Relaxed structures from a DFT study of F2 adsorbed on bare β-Ga2O3(010)

They can include metastable forms and reference structures, such as a clean host or a free molecule. Learned potentials proposed many of the starting structures, and made any amorphous part.

A slab (F2Ga48O72), relaxed in r2SCAN+rVV10 with the first 40 atoms held:
122
Lattice="11.595 0 0 -2.9132 11.8541 0 0 0 25" pbc="T T F"
O 1.456 0.069 5.014
O 7.253 0.069 5.014
O 1.499 3.641 5.036
O 7.296 3.641 5.036
O 4.134 3.983 5
O 9.931 3.983 5
O -1.263 7.878 5.001
O 4.535 7.878 5.001
O 1.372 8.219 5.035
O 7.17 8.219 5.035
O 1.415 11.791 5.014
O 7.213 11.791 5.014
Ga 1.415 1.8 5.404
Ga 7.213 1.8 5.404
Ga -0.049 4.481 5.366
Ga 5.748 4.481 5.366
Ga 2.92 7.38 5.366
Ga 8.718 7.38 5.366
Ga 1.456 10.06 5.404
Ga 7.253 10.06 5.404
Ga 4.34 0.983 6.488
Ga 10.137 0.983 6.488
Ga 3.006 4.064 6.47
Ga 8.803 4.064 6.47
Ga -0.135 7.796 6.471
Ga 5.663 7.796 6.471
Ga -1.469 10.877 6.488
Ga 4.329 10.877 6.488
O 0.099 5.854 6.574
O 5.896 5.854 6.574
O 2.772 6.006 6.574
O 8.57 6.006 6.574
O 0.068 2.008 6.723
O 5.866 2.008 6.723
O 2.818 2.07 6.684
O 8.616 2.07 6.684
O 0.053 9.79 6.684
O 5.85 9.79 6.684
O 2.803 9.852 6.723
O 8.6 9.852 6.723
O 4.204 4.084 8.027
O 10.001 4.084 8.027
O -1.333 7.776 8.028
O 4.465 7.776 8.028
O 4.303 0.013 8.099
O 10.1 0.013 8.099
O 1.56 3.873 8.108
O 7.357 3.873 8.107
O 1.311 7.987 8.107
O 7.109 7.987 8.107
O -1.432 11.846 8.099
O 4.366 11.847 8.099
Ga 0.022 4.924 8.186
Ga 5.819 4.924 8.186
Ga 2.849 6.936 8.186
Ga 8.647 6.936 8.186
Ga 1.327 1.89 8.289
Ga 7.125 1.89 8.289
Ga 1.544 9.97 8.289
Ga 7.341 9.97 8.29
Ga 3.019 3.993 9.502
Ga 8.817 3.993 9.502
Ga -0.148 7.866 9.502
Ga 5.649 7.866 9.502
O 2.801 2.081 9.594
O 8.599 2.081 9.594
O 0.07 9.779 9.594
O 5.867 9.779 9.594
Ga 4.3 0.994 9.661
Ga 10.097 0.994 9.661
O 2.818 5.902 9.68
O 8.615 5.902 9.68
O 0.053 5.958 9.68
O 5.851 5.958 9.68
Ga -1.429 10.866 9.661
Ga 4.369 10.866 9.661
O 0.114 1.868 9.762
O 5.912 1.867 9.762
O 2.757 9.992 9.762
O 8.555 9.992 9.762
O 4.209 4.004 11.048
O 10.007 4.005 11.049
O -1.338 7.855 11.049
O 4.459 7.856 11.048
O 1.403 3.857 11.125
O 7.201 3.857 11.125
O 1.467 8.002 11.125
O 7.265 8.002 11.125
O 1.571 0.027 11.232
O 7.368 0.027 11.232
O 1.3 11.833 11.232
O 7.098 11.833 11.232
Ga -0.053 4.984 11.266
Ga 5.744 4.984 11.266
Ga 2.924 6.876 11.266
Ga 8.722 6.876 11.266
Ga 1.064 1.894 11.469
Ga 6.861 1.894 11.469
Ga 1.807 9.966 11.469
Ga 7.605 9.966 11.469
Ga 2.861 4.078 12.34
Ga 8.658 4.078 12.34
Ga 0.01 7.782 12.34
Ga 5.807 7.782 12.34
Ga 4.04 1.119 12.701
Ga 9.837 1.119 12.701
O 2.642 2.308 12.698
O 8.439 2.308 12.698
O 0.23 9.553 12.698
O 6.027 9.552 12.698
Ga -1.168 10.741 12.701
Ga 4.629 10.741 12.701
O 2.858 5.832 12.771
O 8.654 5.832 12.771
O 0.014 6.028 12.771
O 5.811 6.028 12.771
O -0.157 1.871 12.852
O 5.64 1.873 12.851
O 3.029 9.987 12.851
O 8.826 9.987 12.851
F 2.892 0.003 13.772
F 8.69 0.003 13.772

A slab (F2Ga48O72), relaxed in r2SCAN+rVV10 with the first 40 atoms held:
122
Lattice="11.595 0 0 -2.9132 11.8541 0 0 0 25" pbc="T T F"
O 1.456 0.069 5.014
O 7.253 0.069 5.014
O 1.499 3.641 5.036
O 7.296 3.641 5.036
O 4.134 3.983 5
O 9.931 3.983 5
O -1.263 7.878 5.001
O 4.535 7.878 5.001
O 1.372 8.219 5.035
O 7.17 8.219 5.035
O 1.415 11.791 5.014
O 7.213 11.791 5.014
Ga 1.415 1.8 5.404
Ga 7.213 1.8 5.404
Ga -0.049 4.481 5.366
Ga 5.748 4.481 5.366
Ga 2.92 7.38 5.366
Ga 8.718 7.38 5.366
Ga 1.456 10.06 5.404
Ga 7.253 10.06 5.404
Ga 4.34 0.983 6.488
Ga 10.137 0.983 6.488
Ga 3.006 4.064 6.47
Ga 8.803 4.064 6.47
Ga -0.135 7.796 6.471
Ga 5.663 7.796 6.471
Ga -1.469 10.877 6.488
Ga 4.329 10.877 6.488
O 0.099 5.854 6.574
O 5.896 5.854 6.574
O 2.772 6.006 6.574
O 8.57 6.006 6.574
O 0.068 2.008 6.723
O 5.866 2.008 6.723
O 2.818 2.07 6.684
O 8.616 2.07 6.684
O 0.053 9.79 6.684
O 5.85 9.79 6.684
O 2.803 9.852 6.723
O 8.6 9.852 6.723
O 1.497 0.009 8.087
O 7.282 0.008 8.082
O 10.094 0.01 8.091
O 1.55 3.88 8.133
O 7.358 3.887 8.13
O 4.175 4.085 8.086
O 9.962 4.073 8.08
O -1.303 7.8 8.053
O 4.489 7.762 8.074
O 1.328 7.971 8.137
O 7.106 7.976 8.127
O 1.374 11.846 8.06
Ga 1.327 1.909 8.245
Ga 7.152 1.925 8.213
Ga -0.016 4.917 8.196
Ga 5.807 4.927 8.213
Ga 2.872 6.908 8.212
Ga 8.672 6.95 8.182
Ga 1.541 9.937 8.241
Ga 7.333 9.954 8.247
Ga 4.365 1.008 9.537
Ga 10.144 0.985 9.63
O 8.593 2.043 9.63
Ga 2.965 4.015 9.562
Ga 8.793 4.053 9.62
Ga -0.124 7.845 9.556
Ga 5.676 7.824 9.57
O 5.889 9.807 9.643
Ga 4.339 10.834 9.584
Ga -1.453 10.851 9.601
O 0.152 1.871 9.742
O 5.97 1.89 9.725
O 2.812 2.079 9.668
O 0.05 5.936 9.698
O 8.616 5.95 9.686
O 0.109 9.835 9.662
O 2.695 10.046 9.742
O 8.522 10.013 9.735
O 2.866 5.909 9.752
O 5.797 5.891 9.762
O -1.405 7.95 11.035
O 7.345 3.829 11.146
O 1.472 3.873 11.127
O 10.051 3.933 11.104
O 1.342 8.039 11.093
O 4.396 7.986 11.073
O 7.134 8.015 11.095
O 10.025 0.067 11.238
O 4.307 0.242 11.23
Ga 7.313 1.852 11.178
O -1.295 11.826 11.19
O 4.398 11.767 11.204
O 4.306 3.756 11.265
Ga -0.056 4.996 11.317
Ga 8.669 6.921 11.287
Ga 2.867 6.978 11.314
Ga 7.354 10.001 11.339
Ga 1.519 10.07 11.337
Ga 1.234 1.883 11.363
Ga 5.861 4.916 11.379
Ga 4.239 1.864 12.094
Ga 5.753 7.728 12.396
Ga -0.075 7.796 12.372
Ga 4.29 10.379 12.408
Ga 2.791 4.218 12.476
Ga -1.518 10.538 12.467
Ga 10.136 1.419 12.553
O 8.519 2.118 12.616
Ga 8.87 4.121 12.626
O 8.48 5.882 12.707
O 0.024 9.643 12.71
O 5.945 1.797 12.829
O 2.805 5.943 12.788
O 5.651 6.007 12.797
O -0.051 6.068 12.767
O 5.844 9.569 12.77
O 2.667 9.914 12.773
O 8.498 9.919 12.794
O 0.212 1.708 12.866
O 2.733 2.402 12.885
F 6.063 3.053 13.547
F 9.952 3.703 13.989

A slab (F2Ga48O72), relaxed in r2SCAN+rVV10 with the first 40 atoms held:
122
Lattice="11.595 0 0 -2.9132 11.8541 0 0 0 25" pbc="T T F"
O 1.456 0.069 5.014
O 7.253 0.069 5.014
O 1.499 3.641 5.036
O 7.296 3.641 5.036
O 4.134 3.983 5
O 9.931 3.983 5
O -1.263 7.878 5.001
O 4.535 7.878 5.001
O 1.372 8.219 5.035
O 7.17 8.219 5.035
O 1.415 11.791 5.014
O 7.213 11.791 5.014
Ga 1.415 1.8 5.404
Ga 7.213 1.8 5.404
Ga -0.049 4.481 5.366
Ga 5.748 4.481 5.366
Ga 2.92 7.38 5.366
Ga 8.718 7.38 5.366
Ga 1.456 10.06 5.404
Ga 7.253 10.06 5.404
Ga 4.34 0.983 6.488
Ga 10.137 0.983 6.488
Ga 3.006 4.064 6.47
Ga 8.803 4.064 6.47
Ga -0.135 7.796 6.471
Ga 5.663 7.796 6.471
Ga -1.469 10.877 6.488
Ga 4.329 10.877 6.488
O 0.099 5.854 6.574
O 5.896 5.854 6.574
O 2.772 6.006 6.574
O 8.57 6.006 6.574
O 0.068 2.008 6.723
O 5.866 2.008 6.723
O 2.818 2.07 6.684
O 8.616 2.07 6.684
O 0.053 9.79 6.684
O 5.85 9.79 6.684
O 2.803 9.852 6.723
O 8.6 9.852 6.723
O 4.183 4.074 8.042
O 9.982 4.06 8.045
O -1.312 7.786 8.043
O 4.484 7.8 8.046
O 4.299 0.034 8.114
O 10.084 0.012 8.087
O 1.565 3.867 8.098
O 7.358 3.87 8.108
O 1.306 7.992 8.098
O 7.108 7.99 8.107
O -1.428 11.826 8.115
O 4.382 11.849 8.086
Ga 0.011 4.898 8.181
Ga 5.803 4.911 8.186
Ga 8.663 6.949 8.186
Ga 2.86 6.962 8.181
Ga 1.342 1.88 8.268
Ga 7.132 1.898 8.25
Ga 1.528 9.98 8.267
Ga 7.334 9.962 8.251
Ga 2.985 4.041 9.529
Ga 8.797 4.02 9.535
Ga -0.114 7.819 9.53
Ga 5.669 7.84 9.535
Ga 10.136 1.012 9.616
Ga 4.33 10.848 9.615
Ga 4.315 1.012 9.693
O 0.145 1.879 9.738
O 5.942 1.864 9.715
O 2.773 2.063 9.657
O 8.579 2.051 9.659
O 0.043 5.904 9.683
O 5.852 5.936 9.681
O 8.613 5.924 9.681
O 2.828 5.956 9.684
O 0.098 9.797 9.657
O 5.887 9.809 9.659
O 2.727 9.98 9.737
O 8.524 9.996 9.715
Ga -1.444 10.848 9.695
O 4.251 4.019 11.01
O -1.38 7.84 11.01
O 1.539 3.904 11.079
O 7.32 3.887 11.077
O 10.032 3.975 11.071
O 4.434 7.886 11.071
O 1.331 7.956 11.078
O 7.146 7.972 11.077
O 4.257 0.048 11.275
O 10.047 0.062 11.254
Ga 7.026 1.887 11.324
Ga 0.002 4.931 11.285
Ga 5.795 4.946 11.268
Ga 2.868 6.93 11.284
Ga 8.67 6.914 11.268
Ga 7.441 9.973 11.325
O -1.386 11.812 11.278
O 4.418 11.797 11.254
Ga 1.358 1.872 11.362
Ga 1.512 9.988 11.362
Ga 10.148 1.461 12.438
Ga 2.963 4.071 12.364
Ga 8.692 4.106 12.378
Ga -0.093 7.79 12.364
Ga 5.773 7.753 12.378
Ga 4.316 10.397 12.436
O 5.792 2.179 12.636
O 8.676 9.678 12.634
O 0.096 2.191 12.697
O 2.829 2.274 12.681
O 8.568 2.277 12.749
O 0.042 9.586 12.682
O 5.897 9.583 12.749
O 2.775 9.667 12.697
Ga 4.312 1.161 12.825
O 2.881 5.838 12.762
O 8.639 5.863 12.774
O -0.01 6.023 12.763
O 5.827 5.997 12.774
Ga -1.442 10.699 12.829
F 4.356 0.082 14.193
F -1.493 11.766 14.207

A slab (F2Ga48O72), relaxed in r2SCAN+rVV10 with the first 40 atoms held:
122
Lattice="11.595 0 0 -2.9132 11.8541 0 0 0 25" pbc="T T F"
O 1.456 0.069 5.014
O 7.253 0.069 5.014
O 1.499 3.641 5.036
O 7.296 3.641 5.036
O 4.134 3.983 5
O 9.931 3.983 5
O -1.263 7.878 5.001
O 4.535 7.878 5.001
O 1.372 8.219 5.035
O 7.17 8.219 5.035
O 1.415 11.791 5.014
O 7.213 11.791 5.014
Ga 1.415 1.8 5.404
Ga 7.213 1.8 5.404
Ga -0.049 4.481 5.366
Ga 5.748 4.481 5.366
Ga 2.92 7.38 5.366
Ga 8.718 7.38 5.366
Ga 1.456 10.06 5.404
Ga 7.253 10.06 5.404
Ga 4.34 0.983 6.488
Ga 10.137 0.983 6.488
Ga 3.006 4.064 6.47
Ga 8.803 4.064 6.47
Ga -0.135 7.796 6.471
Ga 5.663 7.796 6.471
Ga -1.469 10.877 6.488
Ga 4.329 10.877 6.488
O 0.099 5.854 6.574
O 5.896 5.854 6.574
O 2.772 6.006 6.574
O 8.57 6.006 6.574
O 0.068 2.008 6.723
O 5.866 2.008 6.723
O 2.818 2.07 6.684
O 8.616 2.07 6.684
O 0.053 9.79 6.684
O 5.85 9.79 6.684
O 2.803 9.852 6.723
O 8.6 9.852 6.723
O 9.993 4.077 8.028
O -1.331 7.771 8.046
O 4.476 7.784 8.026
O 4.3 0.021 8.099
O 7.281 0.018 8.072
O 10.095 0 8.08
O 1.573 3.878 8.096
O 7.344 3.878 8.14
O 4.179 4.091 8.075
O 1.294 7.98 8.077
O 7.121 7.98 8.125
O -1.427 11.843 8.092
Ga 0.029 4.904 8.177
Ga 5.792 4.936 8.215
Ga 8.655 6.915 8.207
Ga 2.85 6.955 8.166
Ga 1.353 1.905 8.259
Ga 7.112 1.915 8.295
Ga 1.522 9.965 8.257
Ga 7.349 9.951 8.292
Ga 8.843 3.995 9.523
Ga -0.133 7.817 9.524
Ga 5.644 7.866 9.517
Ga 10.126 1.011 9.602
O 2.788 2.076 9.609
O 8.595 2.079 9.62
Ga 2.994 4.042 9.612
O 0.084 9.775 9.612
O 5.87 9.782 9.585
Ga -1.43 10.848 9.647
Ga 4.351 10.84 9.579
Ga 4.296 1.006 9.665
O 0.137 1.893 9.719
O 0.028 5.902 9.686
O 8.599 5.887 9.715
O 2.839 5.962 9.668
O 5.877 5.974 9.717
O 2.744 9.968 9.706
O 5.919 1.856 9.784
O 8.542 10.007 9.773
O 1.371 7.981 11.017
O 1.552 3.901 11.101
O 10.03 3.935 11.085
O 4.224 4.092 11.103
O -1.359 7.811 11.053
O 4.448 7.95 11.061
O 10.047 0.057 11.218
Ga 2.904 6.955 11.228
O 7.272 8.072 11.212
O -1.33 11.84 11.207
O 1.288 11.825 11.214
O 4.468 11.81 11.177
Ga 1.309 1.927 11.325
O 7.183 3.802 11.254
Ga 0.019 4.894 11.267
Ga 5.767 5.024 11.344
Ga 8.691 6.863 11.318
Ga 1.606 9.931 11.33
Ga 6.92 1.834 11.458
Ga 7.603 10.032 11.491
Ga -0.012 7.732 12.336
Ga 10.116 1.421 12.435
Ga 8.668 4.072 12.4
Ga 5.801 7.838 12.39
Ga 4.366 10.49 12.433
O 2.77 2.219 12.503
Ga 3.056 4.071 12.595
O 2.612 5.938 12.725
O 0.205 5.983 12.749
O 0.127 9.513 12.659
O 2.803 9.816 12.743
Ga -1.216 10.754 12.728
Ga 4.093 1.049 12.76
O 0.099 2.045 12.752
O 8.54 2.232 12.769
O 8.733 5.811 12.797
O 5.738 6.11 12.797
O 5.938 9.664 12.763
O 5.816 1.481 12.903
O 8.736 10.125 12.922
F -0.013 11.808 13.795
F 4.013 3.966 14.084

A slab (F2Ga48O72, net moment 2 μB), relaxed in r2SCAN+rVV10 with the first 40 atoms held:
122
Lattice="11.595 0 0 -2.9132 11.8541 0 0 0 25" pbc="T T F"
O 1.456 0.069 5.014
O 7.253 0.069 5.014
O 1.499 3.641 5.036
O 7.296 3.641 5.036
O 4.134 3.983 5
O 9.931 3.983 5
O -1.263 7.878 5.001
O 4.535 7.878 5.001
O 1.372 8.219 5.035
O 7.17 8.219 5.035
O 1.415 11.791 5.014
O 7.213 11.791 5.014
Ga 1.415 1.8 5.404
Ga 7.213 1.8 5.404
Ga -0.049 4.481 5.366
Ga 5.748 4.481 5.366
Ga 2.92 7.38 5.366
Ga 8.718 7.38 5.366
Ga 1.456 10.06 5.404
Ga 7.253 10.06 5.404
Ga 4.34 0.983 6.488
Ga 10.137 0.983 6.488
Ga 3.006 4.064 6.47
Ga 8.803 4.064 6.47
Ga -0.135 7.796 6.471
Ga 5.663 7.796 6.471
Ga -1.469 10.877 6.488
Ga 4.329 10.877 6.488
O 0.099 5.854 6.574
O 5.896 5.854 6.574
O 2.772 6.006 6.574
O 8.57 6.006 6.574
O 0.068 2.008 6.723
O 5.866 2.008 6.723
O 2.818 2.07 6.684
O 8.616 2.07 6.684
O 0.053 9.79 6.684
O 5.85 9.79 6.684
O 2.803 9.852 6.723
O 8.6 9.852 6.723
O 4.204 4.085 8.025
O 10.001 4.085 8.026
O -1.333 7.775 8.026
O 4.465 7.775 8.026
O 4.304 0.013 8.096
O 10.101 0.013 8.097
O 1.56 3.872 8.105
O 7.358 3.872 8.105
O 1.311 7.988 8.105
O 7.108 7.988 8.105
O -1.433 11.847 8.097
O 4.365 11.847 8.097
Ga 0.022 4.923 8.186
Ga 5.819 4.923 8.186
Ga 2.849 6.936 8.186
Ga 8.647 6.936 8.186
Ga 1.328 1.89 8.295
Ga 7.125 1.89 8.295
Ga 1.543 9.97 8.295
Ga 7.341 9.97 8.295
Ga 3.02 3.992 9.502
Ga 8.818 3.993 9.502
Ga -0.149 7.867 9.503
Ga 5.648 7.867 9.502
O 2.805 2.081 9.589
O 8.603 2.081 9.589
O 0.066 9.779 9.59
O 5.863 9.779 9.589
Ga 4.301 0.991 9.664
Ga 10.099 0.991 9.664
O 2.817 5.902 9.678
O 8.614 5.902 9.678
O 0.055 5.957 9.678
O 5.852 5.957 9.678
Ga -1.43 10.869 9.664
Ga 4.368 10.869 9.664
O 0.114 1.869 9.763
O 5.911 1.869 9.763
O 2.757 9.991 9.763
O 8.555 9.991 9.763
O 4.206 4.009 11.047
O 10.004 4.01 11.047
O -1.336 7.851 11.047
O 4.462 7.851 11.047
O 1.404 3.857 11.124
O 7.202 3.857 11.124
O 1.467 8.003 11.124
O 7.264 8.003 11.124
O 1.566 0.027 11.233
O 7.363 0.027 11.233
O 1.305 11.833 11.234
O 7.103 11.832 11.233
Ga -0.053 4.981 11.262
Ga 5.744 4.981 11.261
Ga 2.924 6.879 11.262
Ga 8.722 6.879 11.262
Ga 1.06 1.89 11.476
Ga 6.858 1.89 11.475
Ga 1.811 9.97 11.475
Ga 7.608 9.97 11.476
Ga 2.859 4.076 12.339
Ga 8.657 4.076 12.339
Ga 0.012 7.784 12.339
Ga 5.809 7.783 12.339
Ga 4.038 1.118 12.701
Ga 9.835 1.118 12.701
O 2.64 2.308 12.698
O 8.437 2.308 12.697
O 0.232 9.553 12.697
O 6.029 9.552 12.697
Ga -1.167 10.742 12.701
Ga 4.631 10.742 12.701
O 2.853 5.835 12.773
O 8.648 5.835 12.773
O 0.02 6.025 12.773
O 5.816 6.025 12.773
O -0.162 1.877 12.856
O 5.635 1.879 12.855
O 3.034 9.981 12.855
O 8.832 9.981 12.855
F 2.892 0.003 13.775
F 8.69 0.003 13.775
